Relaxed surfaces of SnZn2O4 (P4122)

Miller indices refer to the conventional cell with roughly a = 6.1 Å, c = 8.7 Å. A slab's termination, or an adsorbate's site, needn't be the most stable one. Unless it was free, the lattice is the bulk crystal's, which may come from another functional.

A (100) slab with OH added as an adsorbate (1 H, 33 O, 8 Sn and 16 Zn atoms, net moment 1 μB), relaxed in r2SCAN with the first 31 atoms held:
58
Lattice="6.1332 0 0 0 8.6157 0 0 0 26.5464" pbc="T T F"
O 4.526 2.166 5.876
O 1.609 2.296 5.875
Zn 3.006 1 6.187
Zn 3.128 3.461 6.192
Sn 0.001 2.23 7.165
O 3.208 4.831 7.407
O 2.929 8.247 7.405
O 0.085 0.164 7.46
O 6.052 4.297 7.46
Zn 1.463 5.244 7.962
Zn 4.674 7.832 7.96
O 1.443 2.131 8.751
O 4.694 2.33 8.752
Sn 1.592 0.114 8.903
Sn 4.546 4.348 8.904
O 4.683 6.418 9.218
O 1.454 6.66 9.218
O 3.017 0.038 10.379
Zn 4.629 1.216 10.386
Zn 1.508 3.245 10.386
O 3.119 4.424 10.379
O 6.025 4.469 10.447
O 0.112 8.608 10.447
Zn 3.067 6.538 10.644
Sn 0.001 6.539 10.712
Zn 1.76 0.077 12.023
O 1.537 2.147 12.025
O 4.595 2.315 12.025
Zn 4.373 4.385 12.024
O 4.596 6.455 12.021
O 1.538 6.623 12.022
Zn 3.05 2.264 13.389
Sn 6.132 2.258 13.371
O 3.033 0.14 13.617
O 0.102 0.175 13.562
O 3.124 4.33 13.613
O 5.972 4.302 13.611
Zn 1.498 5.437 13.633
Zn 4.619 7.57 13.615
O 1.455 2.121 14.902
O 4.634 2.333 14.885
Sn 1.587 0.041 15.041
Sn 4.471 4.39 15.175
O 1.448 6.626 15.235
O 4.617 6.461 15.27
Zn 4.533 0.879 16.1
O 0.039 0.009 16.485
Zn 1.463 3.298 16.545
O 2.916 0.101 16.596
O 3.027 4.418 16.568
O 6.007 4.487 16.58
Sn 6.106 6.512 16.745
Zn 2.934 6.314 17.033
Zn 1.503 0.201 18.031
O 4.527 6.823 18.074
O 1.396 6.898 18.12
O 1.386 2.081 18.162
H 0.956 2.493 18.915

A (100) slab with OH added as an adsorbate (1 H, 33 O, 8 Sn and 16 Zn atoms, net moment 1 μB), relaxed in r2SCAN with the first 31 atoms held:
58
Lattice="6.1332 0 0 0 8.6157 0 0 0 26.5464" pbc="T T F"
O 4.526 2.166 5.876
O 1.609 2.296 5.875
Zn 3.006 1 6.187
Zn 3.128 3.461 6.192
Sn 0.001 2.23 7.165
O 3.208 4.831 7.407
O 2.929 8.247 7.405
O 0.085 0.164 7.46
O 6.052 4.297 7.46
Zn 1.463 5.244 7.962
Zn 4.674 7.832 7.96
O 1.443 2.131 8.751
O 4.694 2.33 8.752
Sn 1.592 0.114 8.903
Sn 4.546 4.348 8.904
O 4.683 6.418 9.218
O 1.454 6.66 9.218
O 3.017 0.038 10.379
Zn 4.629 1.216 10.386
Zn 1.508 3.245 10.386
O 3.119 4.424 10.379
O 6.025 4.469 10.447
O 0.112 8.608 10.447
Zn 3.067 6.538 10.644
Sn 0.001 6.539 10.712
Zn 1.76 0.077 12.023
O 1.537 2.147 12.025
O 4.595 2.315 12.025
Zn 4.373 4.385 12.024
O 4.596 6.455 12.021
O 1.538 6.623 12.022
Sn 0.001 2.24 13.342
Zn 3.068 2.228 13.406
O 3.01 0.12 13.649
O 0.107 0.169 13.6
O 6.012 4.303 13.582
Zn 4.622 7.567 13.648
O 3.118 4.339 13.657
Zn 1.505 5.507 13.654
O 4.676 2.347 14.834
O 1.451 2.11 14.852
Sn 1.586 0.038 15.132
Sn 4.539 4.429 15.142
O 4.721 6.448 15.272
O 1.466 6.633 15.277
Zn 4.693 0.928 16.089
Zn 1.503 3.49 16.167
O 6.064 4.44 16.55
O 2.959 0.432 16.605
O 3.22 4.039 16.623
O 0.087 8.56 16.592
Sn 0.029 6.484 16.842
Zn 3.019 7.557 17.67
O 4.509 6.42 18.118
Zn 3.166 5.057 18.231
O 1.589 6.412 18.174
O 2.287 3.865 19.325
H 1.536 4.328 19.718

A (100) slab with OH added as an adsorbate (1 H, 33 O, 8 Sn and 16 Zn atoms, net moment 1 μB), relaxed in r2SCAN with the first 31 atoms held:
58
Lattice="6.1332 0 0 0 8.6157 0 0 0 26.5464" pbc="T T F"
O 4.526 2.166 5.876
O 1.609 2.296 5.875
Zn 3.006 1 6.187
Zn 3.128 3.461 6.192
Sn 0.001 2.23 7.165
O 3.208 4.831 7.407
O 2.929 8.247 7.405
O 0.085 0.164 7.46
O 6.052 4.297 7.46
Zn 1.463 5.244 7.962
Zn 4.674 7.832 7.96
O 1.443 2.131 8.751
O 4.694 2.33 8.752
Sn 1.592 0.114 8.903
Sn 4.546 4.348 8.904
O 4.683 6.418 9.218
O 1.454 6.66 9.218
O 3.017 0.038 10.379
Zn 4.629 1.216 10.386
Zn 1.508 3.245 10.386
O 3.119 4.424 10.379
O 6.025 4.469 10.447
O 0.112 8.608 10.447
Zn 3.067 6.538 10.644
Sn 0.001 6.539 10.712
Zn 1.76 0.077 12.023
O 1.537 2.147 12.025
O 4.595 2.315 12.025
Zn 4.373 4.385 12.024
O 4.596 6.455 12.021
O 1.538 6.623 12.022
Sn 0.001 2.237 13.344
Zn 3.073 2.224 13.4
O 3.02 0.119 13.642
O 0.11 0.172 13.604
O 6.01 4.298 13.584
Zn 1.503 5.498 13.635
O 3.117 4.332 13.675
Zn 4.631 7.556 13.657
O 1.467 2.108 14.845
O 4.675 2.35 14.85
Sn 1.605 0.034 15.13
Sn 4.538 4.433 15.157
O 1.471 6.628 15.243
O 4.724 6.448 15.287
Zn 4.721 0.91 16.082
Zn 1.526 3.537 16.093
O 6.075 4.425 16.539
O 2.99 0.393 16.601
O 0.121 8.558 16.588
O 3.218 4.056 16.68
Sn 0.086 6.47 16.844
Zn 3.15 7.472 17.6
O 1.709 6.329 18.068
O 4.647 6.467 18.153
Zn 3.245 4.995 18.298
O 3.355 4.635 20.09
H 4.223 4.895 20.428

A (100) slab (32 O, 8 Sn and 16 Zn atoms), relaxed in r2SCAN with the first 31 atoms held:
56
Lattice="6.1332 0 0 0 8.6157 0 0 0 26.5464" pbc="T T F"
O 4.526 2.166 5.876
O 1.609 2.296 5.875
Zn 3.006 1 6.187
Zn 3.128 3.461 6.192
Sn 0.001 2.23 7.165
O 3.208 4.831 7.407
O 2.929 8.247 7.405
O 0.085 0.164 7.46
O 6.052 4.297 7.46
Zn 1.463 5.244 7.962
Zn 4.674 7.832 7.96
O 1.443 2.131 8.751
O 4.694 2.33 8.752
Sn 1.592 0.114 8.903
Sn 4.546 4.348 8.904
O 4.683 6.418 9.218
O 1.454 6.66 9.218
O 3.017 0.038 10.379
Zn 4.629 1.216 10.386
Zn 1.508 3.245 10.386
O 3.119 4.424 10.379
O 6.025 4.469 10.447
O 0.112 8.608 10.447
Zn 3.067 6.538 10.644
Sn 0.001 6.539 10.712
Zn 1.76 0.077 12.023
O 1.537 2.147 12.025
O 4.595 2.315 12.025
Zn 4.373 4.385 12.024
O 4.596 6.455 12.021
O 1.538 6.623 12.022
Sn 0 2.231 13.334
Zn 3.066 2.231 13.403
O 0.11 0.161 13.598
O 6.023 4.3 13.598
O 3.016 0.116 13.666
O 3.117 4.345 13.666
Zn 1.506 5.523 13.661
Zn 4.627 7.554 13.661
O 1.452 2.11 14.828
O 4.681 2.352 14.828
Sn 1.589 0.039 15.143
Sn 4.544 4.423 15.144
O 4.691 6.44 15.294
O 1.441 6.637 15.294
Zn 4.67 0.939 16.087
Zn 1.462 3.523 16.087
O 2.925 0.524 16.64
O 3.207 3.94 16.64
O 6.051 4.472 16.584
O 0.081 8.605 16.583
Sn 6.133 6.539 16.882
Zn 3.124 5.309 17.857
Zn 3.008 7.77 17.857
O 1.607 6.475 18.17
O 4.524 6.604 18.17

A (100) slab (32 O, 8 Sn and 16 Zn atoms), relaxed in HSE06+D4 with the first 31 atoms held:
56
Lattice="6.1332 0 0 0 8.6157 0 0 0 26.5464" pbc="T T F"
O 4.526 2.166 5.876
O 1.609 2.296 5.875
Zn 3.006 1 6.187
Zn 3.128 3.461 6.192
Sn 0.001 2.23 7.165
O 3.208 4.831 7.407
O 2.929 8.247 7.405
O 0.085 0.164 7.46
O 6.052 4.297 7.46
Zn 1.463 5.244 7.962
Zn 4.674 7.832 7.96
O 1.443 2.131 8.751
O 4.694 2.33 8.752
Sn 1.592 0.114 8.903
Sn 4.546 4.348 8.904
O 4.683 6.418 9.218
O 1.454 6.66 9.218
O 3.017 0.038 10.379
Zn 4.629 1.216 10.386
Zn 1.508 3.245 10.386
O 3.119 4.424 10.379
O 6.025 4.469 10.447
O 0.112 8.608 10.447
Zn 3.067 6.538 10.644
Sn 0.001 6.539 10.712
Zn 1.76 0.077 12.023
O 1.537 2.147 12.025
O 4.595 2.315 12.025
Zn 4.373 4.385 12.024
O 4.596 6.455 12.021
O 1.538 6.623 12.022
Sn 6.133 2.23 13.318
Zn 3.065 2.233 13.39
O 0.106 0.172 13.58
O 6.027 4.289 13.58
Zn 1.511 5.517 13.642
Zn 4.623 7.561 13.642
O 3.011 0.122 13.657
O 3.122 4.34 13.658
O 1.443 2.103 14.806
O 4.69 2.359 14.806
Sn 1.582 0.043 15.113
Sn 4.553 4.419 15.114
O 4.698 6.426 15.256
O 1.436 6.651 15.256
Zn 4.664 0.948 16.06
Zn 1.471 3.514 16.059
O 6.06 4.48 16.536
O 0.074 8.598 16.537
O 2.92 0.514 16.599
O 3.215 3.948 16.6
Sn 0.001 6.539 16.823
Zn 3.136 5.308 17.825
Zn 2.999 7.768 17.823
O 1.604 6.468 18.109
O 4.531 6.609 18.109

A (100) slab with OH added as an adsorbate (1 H, 33 O, 8 Sn and 16 Zn atoms, net moment 1 μB), relaxed in HSE06+D4 with the first 31 atoms held:
58
Lattice="6.1332 0 0 0 8.6157 0 0 0 26.5464" pbc="T T F"
O 4.526 2.166 5.876
O 1.609 2.296 5.875
Zn 3.006 1 6.187
Zn 3.128 3.461 6.192
Sn 0.001 2.23 7.165
O 3.208 4.831 7.407
O 2.929 8.247 7.405
O 0.085 0.164 7.46
O 6.052 4.297 7.46
Zn 1.463 5.244 7.962
Zn 4.674 7.832 7.96
O 1.443 2.131 8.751
O 4.694 2.33 8.752
Sn 1.592 0.114 8.903
Sn 4.546 4.348 8.904
O 4.683 6.418 9.218
O 1.454 6.66 9.218
O 3.017 0.038 10.379
Zn 4.629 1.216 10.386
Zn 1.508 3.245 10.386
O 3.119 4.424 10.379
O 6.025 4.469 10.447
O 0.112 8.608 10.447
Zn 3.067 6.538 10.644
Sn 0.001 6.539 10.712
Zn 1.76 0.077 12.023
O 1.537 2.147 12.025
O 4.595 2.315 12.025
Zn 4.373 4.385 12.024
O 4.596 6.455 12.021
O 1.538 6.623 12.022
Zn 3.051 2.264 13.38
Sn 6.131 2.259 13.353
O 0.096 0.186 13.546
O 3.027 0.143 13.606
O 3.129 4.328 13.602
O 5.974 4.292 13.592
Zn 1.5 5.426 13.614
Zn 4.614 7.579 13.598
O 1.446 2.117 14.878
O 4.643 2.343 14.863
Sn 1.577 0.048 15.009
Sn 4.48 4.391 15.144
O 4.623 6.457 15.245
O 1.442 6.641 15.193
Zn 4.533 0.889 16.071
O 0.033 0.001 16.446
O 2.913 0.096 16.543
Zn 1.475 3.31 16.513
O 3.041 4.432 16.522
O 6.016 4.498 16.528
Sn 6.116 6.508 16.697
Zn 2.936 6.343 16.947
Zn 1.505 0.194 17.985
O 1.389 2.079 18.123
O 4.55 6.804 18.053
O 1.398 6.89 18.058
H 1.034 2.502 18.903
